Computed properties of AgCu3Al6 (P3m1)

AgCu3Al6 was modelled from RhCu3Al6 (P3m1; itself a constructed crystal) by replacing Rh by Ag.

We optimised the atoms and lattice with plane-wave r2SCAN in our DFT code, keeping the symmetry. For comparison we relaxed it with the hybrid HSE06 (our DFT code) and PBEsol (our DFT code).

Computing times, on virtual CPUs of a shared AMD EPYC server
Method | k-points | One run
r2SCAN (our DFT code) | 9×9×3 | 50 s on 1 CPU
PBEsol (our DFT code) | 9×9×3 | 31 s on 1 CPU
LAK (VASP) | 9×9×3 | not given
mBEEF (VASP) | 9×9×3 | not given
HSEsol (our DFT code) | 9×9×3 | 72 s on 6 CPUs
HSE06 (our DFT code) | 9×9×3 | 69 s on 6 CPUs
One run is the wall time to compute the 10-atom cell from scratch, at fixed geometry with those k-points, plus any analysis of its bands, orbitals and charges, which differs between methods.

r2SCAN: This metal's shear constants change too much with the k-mesh or smearing to give. HSE06 tends to make a metal's bands too wide and its moments too large, so a GGA is often nearer to measurement. The density of states is a broadened average over interpolated bands, and can be 20% or more from the value at the Fermi level itself.

Formation energy (eV/atom): r2SCAN gives −0.118, HSE06 gives −0.095, PBEsol gives −0.115
Volume per atom (Å³): r2SCAN gives 15.30, HSE06 gives 15.55, PBEsol gives 15.24
Bulk modulus (GPa): r2SCAN gives 111, PBEsol gives 107
Density of states at E_F (states/eV per atom): r2SCAN gives 0.22, HSE06 gives 0.22, PBEsol gives 0.26
Highest phonon at Γ (cm⁻¹): HSE06 gives 339, PBEsol gives 345

It has no band gap in r2SCAN. It has none in HSEsol or HSE06 either.

At 0 K, PBEsol finds no imaginary vibration at the zone centre.

data_AgCu3Al6
_symmetry_space_group_name_H-M 'P3m1'
_symmetry_Int_Tables_number 156
_cell_length_a 4.156
_cell_length_b 4.156
_cell_length_c 10.231
_cell_angle_alpha 90
_cell_angle_beta 90
_cell_angle_gamma 120
loop_
_atom_site_label
_atom_site_fract_x
_atom_site_fract_y
_atom_site_fract_z
Al1 0 0 0.2515
Al2 0 0 0.7356
Al3 0.3333 0.6667 0.3974
Al4 0.3333 0.6667 0.8864
Al5 0.6667 0.3333 0.0947
Al6 0.6667 0.3333 0.5689
Cu1 0 0 0.4894
Cu2 0.3333 0.6667 0.1575
Cu3 0.3333 0.6667 0.6469
Ag1 0 0 0.9863